Relaxed structures: R-3m Bi2Te2S(0001) on F-43m ZnS(110)

5 cells of Bi2Te2S(0001) on 4 of ZnS(110), with [10-10] along [1-10]; the film is strained by +2.9% and +0.9% in the plane and −2.7% along its normal. The learned potential PET-MAD placed the film on the substrate, for up to three pairs of terminations. DFT then relaxed up to 6 Å on each side of the interface, with the rest of the substrate held and the rest of the film rigid, and the same atoms of each slab alone.

The interface (30 Bi, 55 S, 30 Te and 40 Zn atoms), relaxed in r2SCAN+rVV10:
155
Lattice="-7.595 0 0 -3.7975 -10.7409 0 0 0 60.48" pbc="T T F"
S -7.597 -6.62 6.849
S -3.799 -6.62 6.849
S -7.597 -1.25 6.849
S -3.799 -1.25 6.849
Zn -9.497 -7.673 7.414
Zn -5.699 -7.673 7.414
Zn -5.699 -2.303 7.414
Zn -1.902 -2.303 7.414
Zn -7.593 -5.375 8.789
Zn -3.796 -5.375 8.789
Zn -7.593 -0.004 8.789
Zn -3.796 -0.004 8.789
S -9.493 -9.398 8.89
S -5.695 -9.398 8.89
S -5.695 -4.027 8.89
S -1.898 -4.027 8.89
S -7.594 -6.694 10.747
S -3.796 -6.694 10.747
S -7.594 -1.323 10.747
S -3.796 -1.323 10.747
Zn -9.493 -8.045 10.797
Zn -5.695 -8.045 10.797
Zn -5.695 -2.675 10.797
Zn -1.898 -2.675 10.797
S -9.494 -9.398 12.667
S -5.696 -9.398 12.667
Zn -7.595 -5.37 12.667
Zn -3.798 -5.37 12.667
S -5.696 -4.028 12.667
S -1.899 -4.028 12.667
Zn -3.798 0 12.667
Zn 0 0 12.667
Zn -9.494 -8.056 14.566
Zn -5.696 -8.056 14.566
S -7.595 -6.713 14.566
S -3.798 -6.713 14.566
Zn -5.696 -2.685 14.566
Zn -1.899 -2.685 14.566
S -7.595 -1.343 14.566
S -3.798 -1.343 14.566
S -9.494 -9.398 16.465
S -5.696 -9.398 16.465
Zn -7.595 -5.37 16.465
Zn -3.798 -5.37 16.465
S -5.696 -4.028 16.465
S -1.899 -4.028 16.465
Zn -3.798 0 16.465
Zn 0 0 16.465
Zn -9.494 -8.056 18.363
Zn -5.696 -8.056 18.363
S -7.595 -6.713 18.363
S -3.798 -6.713 18.363
Zn -5.696 -2.685 18.363
Zn -1.899 -2.685 18.363
S -7.595 -1.343 18.363
S -3.798 -1.343 18.363
Zn -7.595 -10.725 20.231
Zn -7.595 -5.361 20.241
Zn -3.798 -5.357 20.239
S -9.497 -9.39 20.265
S -5.694 -9.388 20.268
S -5.698 -4.014 20.27
S -1.898 -4.015 20.268
Zn 0 0 20.256
S -7.596 -6.72 22.142
S -3.798 -6.719 22.137
S -3.799 -1.344 22.129
Zn -9.501 -8.065 22.201
Zn -5.691 -8.063 22.206
Zn -5.693 -2.692 22.214
Zn -1.905 -2.691 22.207
S -7.596 -1.35 22.165
Zn -7.597 -10.389 23.634
Zn -3.799 -5.076 23.706
Zn -7.599 -5.03 23.663
Zn -3.802 -10.461 23.766
S -9.5 -9.306 24.133
S -5.697 -9.302 24.143
S -5.689 -3.942 24.145
S -1.912 -3.935 24.139
Te -3.856 -6.702 26.932
Te -3.836 -2.381 26.971
Te -7.639 -0.335 26.963
Te -7.614 -8.833 27.058
Te -7.625 -4.634 27.072
Bi -10.137 -8.861 28.688
Bi -2.567 -4.573 28.709
Bi -6.316 -2.428 28.722
Bi -2.555 -0.285 28.736
Bi -6.322 -6.732 28.779
S -8.917 -6.739 30.398
S -5.076 -4.546 30.444
S -1.295 -2.439 30.425
S -5.095 -0.261 30.392
S -5.066 -8.89 30.458
Bi -7.613 -8.871 32.121
Bi -3.816 -6.722 32.121
Bi -7.613 -4.574 32.121
Bi -3.816 -2.426 32.121
Bi -7.613 -0.278 32.121
Te -10.125 -8.871 33.858
Te -6.327 -6.723 33.858
Te -2.53 -4.574 33.858
Te -6.327 -2.426 33.858
Te -2.53 -0.278 33.858
Te -5.088 -8.871 36.908
Te -8.886 -6.723 36.908
Te -5.088 -4.575 36.908
Te -1.291 -2.427 36.908
Te -5.088 -0.279 36.908
Bi -7.604 -8.871 38.643
Bi -3.806 -6.723 38.643
Bi -7.604 -4.574 38.643
Bi -3.806 -2.426 38.643
Bi -7.604 -0.278 38.643
S -10.138 -8.871 40.339
S -6.341 -6.723 40.339
S -2.543 -4.575 40.339
S -6.341 -2.427 40.339
S -2.543 -0.279 40.339
Bi -5.081 -8.871 42.036
Bi -8.879 -6.722 42.036
Bi -5.081 -4.574 42.036
Bi -1.284 -2.426 42.036
Bi -5.081 -0.278 42.036
Te -7.593 -8.871 43.774
Te -3.795 -6.723 43.774
Te -7.593 -4.574 43.774
Te -3.795 -2.426 43.774
Te -7.593 -0.278 43.774
Te -10.152 -8.871 46.823
Te -6.354 -6.723 46.823
Te -2.557 -4.575 46.823
Te -6.354 -2.427 46.823
Te -2.557 -0.279 46.823
Bi -5.072 -8.871 48.558
Bi -8.869 -6.723 48.558
Bi -5.072 -4.574 48.558
Bi -1.274 -2.426 48.558
Bi -5.072 -0.278 48.558
S -7.585 -8.871 50.241
S -3.787 -6.723 50.241
S -7.585 -4.575 50.241
S -3.787 -2.426 50.241
S -7.585 -0.278 50.241
Bi -10.118 -8.868 51.952
Bi -6.32 -6.72 51.952
Bi -2.523 -4.572 51.952
Bi -6.32 -2.424 51.952
Bi -2.523 -0.276 51.952
Te -5.031 -8.873 53.682
Te -8.829 -6.724 53.682
Te -5.031 -4.576 53.682
Te -1.234 -2.428 53.682
Te -5.031 -0.28 53.682

The strained slab of R-3m Bi2Te2S(0001) alone (30 Bi, 15 S and 30 Te atoms), relaxed in r2SCAN+rVV10:
75
Lattice="-7.595 0 0 -3.7975 -10.7409 0 0 0 40.32" pbc="T T F"
Te -7.643 -8.872 6.817
Te -3.845 -6.724 6.817
Te -7.643 -4.576 6.817
Te -3.845 -2.428 6.817
Te -7.643 -0.28 6.817
Bi -10.156 -8.871 8.546
Bi -6.359 -6.723 8.546
Bi -2.561 -4.575 8.546
Bi -6.359 -2.427 8.546
Bi -2.561 -0.279 8.546
S -5.085 -8.874 10.257
S -8.883 -6.726 10.257
S -5.085 -4.577 10.257
S -1.288 -2.429 10.257
S -5.085 -0.281 10.257
Bi -7.61 -8.876 11.942
Bi -3.813 -6.728 11.942
Bi -7.61 -4.58 11.942
Bi -3.813 -2.431 11.942
Bi -7.61 -0.283 11.942
Te -10.122 -8.876 13.679
Te -6.324 -6.728 13.679
Te -2.527 -4.58 13.679
Te -6.324 -2.432 13.679
Te -2.527 -0.283 13.679
Te -5.085 -8.877 16.729
Te -8.883 -6.728 16.729
Te -5.085 -4.58 16.729
Te -1.288 -2.432 16.729
Te -5.086 -0.284 16.729
Bi -7.601 -8.876 18.464
Bi -3.803 -6.728 18.464
Bi -7.601 -4.58 18.464
Bi -3.803 -2.432 18.464
Bi -7.601 -0.283 18.464
S -10.136 -8.877 20.16
S -6.338 -6.728 20.16
S -2.541 -4.58 20.16
S -6.338 -2.432 20.16
S -2.541 -0.284 20.16
Bi -5.078 -8.876 21.857
Bi -8.876 -6.728 21.857
Bi -5.078 -4.58 21.857
Bi -1.281 -2.431 21.857
Bi -5.078 -0.283 21.857
Te -7.59 -8.876 23.594
Te -3.792 -6.728 23.594
Te -7.59 -4.58 23.594
Te -3.792 -2.432 23.594
Te -7.59 -0.283 23.594
Te -10.149 -8.877 26.644
Te -6.351 -6.728 26.644
Te -2.554 -4.58 26.644
Te -6.351 -2.432 26.644
Te -2.554 -0.284 26.644
Bi -5.069 -8.876 28.379
Bi -8.867 -6.728 28.379
Bi -5.069 -4.58 28.379
Bi -1.272 -2.432 28.379
Bi -5.069 -0.283 28.379
S -7.582 -8.876 30.062
S -3.784 -6.728 30.062
S -7.582 -4.58 30.062
S -3.784 -2.432 30.062
S -7.582 -0.283 30.062
Bi -10.115 -8.874 31.772
Bi -6.317 -6.725 31.772
Bi -2.52 -4.577 31.772
Bi -6.317 -2.429 31.772
Bi -2.52 -0.281 31.772
Te -5.028 -8.878 33.503
Te -8.826 -6.73 33.503
Te -5.028 -4.581 33.503
Te -1.231 -2.433 33.503
Te -5.028 -0.285 33.503
